Relaxed surfaces of YCrO4 (I41/amd)

Miller indices refer to the conventional cell with roughly a = 7.1 Å, c = 6.2 Å. A slab's termination, or an adsorbate's site, needn't be the most stable one. Unless it was free, the lattice is the bulk crystal's, which may come from another functional.

A (100) slab (12 Cr, 48 O and 12 Y atoms), relaxed in r2SCAN:
72
Lattice="9.459 0 0 -1.2325 9.3866 0 0 0 25.019" pbc="T T F"
O 3.615 1.484 7.702
O 0.452 3.287 7.679
O 7.774 6.1 7.679
O 4.611 7.902 7.702
O 1.171 0.593 8.778
O 7.203 3.572 8.776
O 1.023 5.814 8.776
O 7.056 8.794 8.778
Cr 2.893 0.593 8.872
O 6.34 1.096 8.917
Cr 1.238 4.101 8.861
O 2.946 4.112 8.913
O 5.28 5.275 8.913
Cr 6.989 5.286 8.861
O 1.887 8.29 8.917
Cr 5.334 8.793 8.872
Y 8.662 1.791 9.037
Y -0.435 7.596 9.037
Y 4.916 2.913 9.077
Y 3.311 6.474 9.077
O 0.556 3.33 10.234
O 7.67 6.056 10.234
O 3.557 1.362 10.251
O 4.669 8.024 10.251
O 8.323 1.451 11.194
O 5.199 3.288 11.231
O 3.028 6.099 11.231
O -0.096 7.936 11.194
O 5.918 0.641 12.462
Cr 7.608 0.584 12.492
O 1.574 1.082 12.531
Y 3.895 1.744 12.518
Y 0.218 2.949 12.501
O 2.539 3.611 12.489
Cr 5.964 4.109 12.527
Cr 2.262 5.278 12.527
O 5.687 5.775 12.489
Y 8.008 6.438 12.501
Y 4.331 7.642 12.518
O 6.652 8.305 12.531
O 2.308 8.746 12.462
Cr 0.619 8.802 12.492
O 7.654 4.053 12.557
O 0.573 5.334 12.557
O 8.373 1.406 13.788
O 5.25 3.242 13.825
O 2.977 6.145 13.825
O -0.147 7.981 13.788
O 3.557 1.363 14.785
O 0.556 3.331 14.769
O 7.671 6.056 14.769
O 4.669 8.024 14.785
Y 8.657 1.781 15.942
Y -0.43 7.606 15.942
Y 4.91 2.902 15.982
Y 3.316 6.484 15.982
O 1.167 0.581 16.106
O 7.232 3.597 16.102
Cr 1.221 4.1 16.147
Cr 7.006 5.287 16.147
O 0.994 5.789 16.102
O 7.059 8.805 16.106
Cr 2.875 0.592 16.158
O 6.369 1.121 16.244
O 2.942 4.1 16.24
O 5.284 5.286 16.24
O 1.857 8.265 16.244
Cr 5.351 8.794 16.158
O 3.661 1.407 17.341
O 0.498 3.209 17.317
O 7.729 6.178 17.317
O 4.566 7.98 17.341

A (100) slab with OH added as an adsorbate (12 Cr, 1 H, 49 O and 12 Y atoms, net moment 1 μB), relaxed in r2SCAN with the first 44 atoms held:
74
Lattice="9.459 0 0 -1.2325 9.3866 0 0 0 25.019" pbc="T T F"
O 0.452 3.287 6.429
O 7.774 6.1 6.429
O 3.615 1.484 6.452
O 4.611 7.902 6.452
O 1.171 0.593 7.528
O 7.203 3.572 7.526
O 1.023 5.814 7.526
O 7.056 8.794 7.528
Cr 2.893 0.593 7.622
Cr 1.238 4.101 7.611
Cr 6.989 5.286 7.611
Cr 5.334 8.793 7.622
O 6.34 1.096 7.667
O 2.946 4.112 7.663
O 5.28 5.275 7.663
O 1.887 8.29 7.667
Y 8.662 1.791 7.787
Y 4.916 2.913 7.827
Y 3.311 6.474 7.827
Y -0.435 7.596 7.787
O 3.557 1.362 9.001
O 0.556 3.33 8.984
O 7.67 6.056 8.984
O 4.669 8.024 9.001
O 8.323 1.451 9.944
O -0.096 7.936 9.944
O 5.199 3.288 9.981
O 3.028 6.099 9.981
O 5.918 0.641 11.212
Cr 7.608 0.584 11.242
O 2.539 3.611 11.239
O 5.687 5.775 11.239
O 2.308 8.746 11.212
Cr 0.619 8.802 11.242
O 1.574 1.082 11.281
Y 3.895 1.744 11.268
Y 0.218 2.949 11.251
Cr 5.964 4.109 11.277
O 7.654 4.053 11.307
O 0.573 5.334 11.307
Cr 2.262 5.278 11.277
Y 8.008 6.438 11.251
Y 4.331 7.642 11.268
O 6.652 8.305 11.281
O 8.426 1.39 12.527
O -0.14 8.006 12.549
O 5.243 3.266 12.571
O 2.935 6.117 12.592
O 3.488 1.38 13.536
O 0.671 3.333 13.548
O 7.568 6.275 13.485
O 4.751 7.744 13.487
O 6.255 0.936 14.215
O 7.363 3.721 14.37
Y 3.368 6.471 14.738
Y -0.508 7.682 14.703
Y 8.511 1.8 14.808
Y 5.091 2.803 14.836
Cr 7.011 5.309 14.794
Cr 5.321 8.768 14.753
Cr 2.866 0.589 14.9
O 1.157 0.659 14.936
Cr 1.258 4.1 14.889
O 0.988 5.743 14.856
O 1.81 8.253 14.925
O 2.919 4.03 15.006
O 5.304 5.19 15.057
O 7.024 8.882 15.075
O 7.82 6.088 15.994
O 4.499 8.039 15.986
O 3.734 1.329 16.081
O 0.49 3.357 16.094
O 6.801 2.278 16.344
H 6.575 1.715 17.09

A (100) slab with OH added as an adsorbate (12 Cr, 1 H, 49 O and 12 Y atoms, net moment 1.1 μB), relaxed in r2SCAN with the first 44 atoms held:
74
Lattice="9.459 0 0 -1.2325 9.3866 0 0 0 25.019" pbc="T T F"
O 0.452 3.287 6.429
O 7.774 6.1 6.429
O 3.615 1.484 6.452
O 4.611 7.902 6.452
O 1.171 0.593 7.528
O 7.203 3.572 7.526
O 1.023 5.814 7.526
O 7.056 8.794 7.528
Cr 2.893 0.593 7.622
Cr 1.238 4.101 7.611
Cr 6.989 5.286 7.611
Cr 5.334 8.793 7.622
O 6.34 1.096 7.667
O 2.946 4.112 7.663
O 5.28 5.275 7.663
O 1.887 8.29 7.667
Y 8.662 1.791 7.787
Y 4.916 2.913 7.827
Y 3.311 6.474 7.827
Y -0.435 7.596 7.787
O 3.557 1.362 9.001
O 0.556 3.33 8.984
O 7.67 6.056 8.984
O 4.669 8.024 9.001
O 8.323 1.451 9.944
O -0.096 7.936 9.944
O 5.199 3.288 9.981
O 3.028 6.099 9.981
O 5.918 0.641 11.212
Cr 7.608 0.584 11.242
O 2.539 3.611 11.239
O 5.687 5.775 11.239
O 2.308 8.746 11.212
Cr 0.619 8.802 11.242
O 1.574 1.082 11.281
Y 3.895 1.744 11.268
Y 0.218 2.949 11.251
Cr 5.964 4.109 11.277
O 7.654 4.053 11.307
O 0.573 5.334 11.307
Cr 2.262 5.278 11.277
Y 8.008 6.438 11.251
Y 4.331 7.642 11.268
O 6.652 8.305 11.281
O 8.363 1.414 12.543
O -0.12 8.039 12.55
O 5.239 3.225 12.563
O 2.99 6.136 12.574
O 3.585 1.367 13.523
O 0.534 3.349 13.523
O 7.663 6.058 13.525
O 4.688 7.999 13.532
Y 8.604 1.813 14.697
Y 4.95 2.928 14.728
Y 3.361 6.435 14.719
Cr 2.89 0.591 14.829
O 1.246 0.714 14.757
O 1.971 8.357 14.763
O 7.167 3.539 14.876
O 2.913 4.029 14.947
Cr 1.211 4.102 14.9
O 5.24 5.206 14.913
Cr 6.998 5.287 14.866
O 1.035 5.789 14.878
Y -0.431 7.607 14.946
Cr 5.357 8.772 14.912
O 7.056 8.83 14.854
O 6.311 1.078 14.977
O 3.579 1.377 16.057
O 0.445 3.239 16.058
O 4.587 7.91 16.072
O 7.623 6.008 16.163
O 0.05 8.172 16.865
H -0.195 7.911 17.752

A (100) slab (12 Cr, 48 O and 12 Y atoms), relaxed in HSE06+D4 with the first 44 atoms held:
72
Lattice="9.459 0 0 -1.2325 9.3866 0 0 0 25.019" pbc="T T F"
O 0.452 3.287 6.429
O 7.774 6.1 6.429
O 3.615 1.484 6.452
O 4.611 7.902 6.452
O 1.171 0.593 7.528
O 7.203 3.572 7.526
O 1.023 5.814 7.526
O 7.056 8.794 7.528
Cr 2.893 0.593 7.622
Cr 1.238 4.101 7.611
Cr 6.989 5.286 7.611
Cr 5.334 8.793 7.622
O 6.34 1.096 7.667
O 2.946 4.112 7.663
O 5.28 5.275 7.663
O 1.887 8.29 7.667
Y 8.662 1.791 7.787
Y 4.916 2.913 7.827
Y 3.311 6.474 7.827
Y -0.435 7.596 7.787
O 3.557 1.362 9.001
O 0.556 3.33 8.984
O 7.67 6.056 8.984
O 4.669 8.024 9.001
O 8.323 1.451 9.944
O -0.096 7.936 9.944
O 5.199 3.288 9.981
O 3.028 6.099 9.981
O 5.918 0.641 11.212
Cr 7.608 0.584 11.242
O 2.539 3.611 11.239
O 5.687 5.775 11.239
O 2.308 8.746 11.212
Cr 0.619 8.802 11.242
O 1.574 1.082 11.281
Y 3.895 1.744 11.268
Y 0.218 2.949 11.251
Cr 5.964 4.109 11.277
O 7.654 4.053 11.307
O 0.573 5.334 11.307
Cr 2.262 5.278 11.277
Y 8.008 6.438 11.251
Y 4.331 7.642 11.268
O 6.652 8.305 11.281
O 8.368 1.375 12.513
O 5.283 3.248 12.547
O 2.943 6.139 12.547
O -0.142 8.012 12.513
O 3.57 1.384 13.506
O 0.531 3.315 13.492
O 7.696 6.072 13.492
O 4.656 8.003 13.506
Y 8.667 1.797 14.667
Y 4.897 2.89 14.704
Y 3.329 6.496 14.704
Y -0.441 7.589 14.667
O 1.171 0.578 14.816
O 7.222 3.597 14.818
O 1.004 5.789 14.818
O 7.056 8.809 14.816
Cr 2.867 0.585 14.861
O 6.375 1.119 14.917
Cr 1.225 4.108 14.853
O 2.94 4.107 14.914
O 5.286 5.279 14.914
Cr 7.001 5.279 14.853
O 1.851 8.268 14.917
Cr 5.359 8.801 14.861
O 3.65 1.405 16.024
O 0.507 3.215 16.007
O 7.719 6.172 16.007
O 4.577 7.982 16.024

A (100) slab with OH added as an adsorbate (12 Cr, 1 H, 49 O and 12 Y atoms, net moment 1 μB), relaxed in HSE06+D4 with the first 44 atoms held:
74
Lattice="9.459 0 0 -1.2325 9.3866 0 0 0 25.019" pbc="T T F"
O 0.452 3.287 6.429
O 7.774 6.1 6.429
O 3.615 1.484 6.452
O 4.611 7.902 6.452
O 1.171 0.593 7.528
O 7.203 3.572 7.526
O 1.023 5.814 7.526
O 7.056 8.794 7.528
Cr 2.893 0.593 7.622
Cr 1.238 4.101 7.611
Cr 6.989 5.286 7.611
Cr 5.334 8.793 7.622
O 6.34 1.096 7.667
O 2.946 4.112 7.663
O 5.28 5.275 7.663
O 1.887 8.29 7.667
Y 8.662 1.791 7.787
Y 4.916 2.913 7.827
Y 3.311 6.474 7.827
Y -0.435 7.596 7.787
O 3.557 1.362 9.001
O 0.556 3.33 8.984
O 7.67 6.056 8.984
O 4.669 8.024 9.001
O 8.323 1.451 9.944
O -0.096 7.936 9.944
O 5.199 3.288 9.981
O 3.028 6.099 9.981
O 5.918 0.641 11.212
Cr 7.608 0.584 11.242
O 2.539 3.611 11.239
O 5.687 5.775 11.239
O 2.308 8.746 11.212
Cr 0.619 8.802 11.242
O 1.574 1.082 11.281
Y 3.895 1.744 11.268
Y 0.218 2.949 11.251
Cr 5.964 4.109 11.277
O 7.654 4.053 11.307
O 0.573 5.334 11.307
Cr 2.262 5.278 11.277
Y 8.008 6.438 11.251
Y 4.331 7.642 11.268
O 6.652 8.305 11.281
O 8.349 1.383 12.52
O 5.277 3.239 12.544
O 2.955 6.122 12.549
O -0.119 8.044 12.531
O 3.588 1.391 13.503
O 0.489 3.339 13.49
O 7.652 6.047 13.503
O 4.684 7.964 13.499
O 1.264 0.717 14.7
Y 8.599 1.84 14.677
Y 4.936 2.934 14.715
Y 3.37 6.431 14.702
O 1.976 8.388 14.702
Cr 2.884 0.594 14.778
Cr 6.987 5.279 14.829
O 1.046 5.801 14.811
O 7.05 8.844 14.809
O 6.303 1.081 14.918
O 7.144 3.54 14.859
O 2.918 4.048 14.91
Cr 1.204 4.113 14.852
O 5.243 5.205 14.863
Y -0.442 7.595 14.903
Cr 5.358 8.777 14.86
O 3.541 1.345 16.016
O 0.462 3.234 16.002
O 4.583 7.928 16.013
O 7.602 5.981 16.118
O 0.044 8.158 16.8
H -0.169 7.929 17.7

A (100) slab with OH added as an adsorbate (12 Cr, 1 H, 49 O and 12 Y atoms, net moment 1 μB), relaxed in HSE06+D4 with the first 44 atoms held:
74
Lattice="9.459 0 0 -1.2325 9.3866 0 0 0 25.019" pbc="T T F"
O 0.452 3.287 6.429
O 7.774 6.1 6.429
O 3.615 1.484 6.452
O 4.611 7.902 6.452
O 1.171 0.593 7.528
O 7.203 3.572 7.526
O 1.023 5.814 7.526
O 7.056 8.794 7.528
Cr 2.893 0.593 7.622
Cr 1.238 4.101 7.611
Cr 6.989 5.286 7.611
Cr 5.334 8.793 7.622
O 6.34 1.096 7.667
O 2.946 4.112 7.663
O 5.28 5.275 7.663
O 1.887 8.29 7.667
Y 8.662 1.791 7.787
Y 4.916 2.913 7.827
Y 3.311 6.474 7.827
Y -0.435 7.596 7.787
O 3.557 1.362 9.001
O 0.556 3.33 8.984
O 7.67 6.056 8.984
O 4.669 8.024 9.001
O 8.323 1.451 9.944
O -0.096 7.936 9.944
O 5.199 3.288 9.981
O 3.028 6.099 9.981
O 5.918 0.641 11.212
Cr 7.608 0.584 11.242
O 2.539 3.611 11.239
O 5.687 5.775 11.239
O 2.308 8.746 11.212
Cr 0.619 8.802 11.242
O 1.574 1.082 11.281
Y 3.895 1.744 11.268
Y 0.218 2.949 11.251
Cr 5.964 4.109 11.277
O 7.654 4.053 11.307
O 0.573 5.334 11.307
Cr 2.262 5.278 11.277
Y 8.008 6.438 11.251
Y 4.331 7.642 11.268
O 6.652 8.305 11.281
O 8.42 1.369 12.506
O 5.261 3.273 12.55
O -0.132 8.036 12.528
O 2.904 6.106 12.578
O 3.487 1.403 13.505
O 0.675 3.339 13.536
O 7.608 6.272 13.461
O 4.739 7.742 13.463
O 6.251 0.929 14.173
O 7.371 3.718 14.354
Y 3.38 6.49 14.713
Y -0.521 7.691 14.68
Cr 5.315 8.777 14.71
Y 8.514 1.789 14.784
Y 5.1 2.789 14.804
Cr 7.017 5.302 14.755
O 0.985 5.726 14.824
O 1.151 0.648 14.889
Cr 2.862 0.59 14.854
Cr 1.264 4.108 14.855
O 1.797 8.249 14.884
O 2.903 4.04 14.967
O 5.305 5.181 15
O 7.011 8.887 15.011
O 7.795 6.097 15.949
O 4.508 8.059 15.936
O 3.737 1.31 16.027
O 0.528 3.386 16.062
O 6.822 2.246 16.303
H 6.592 1.694 17.053
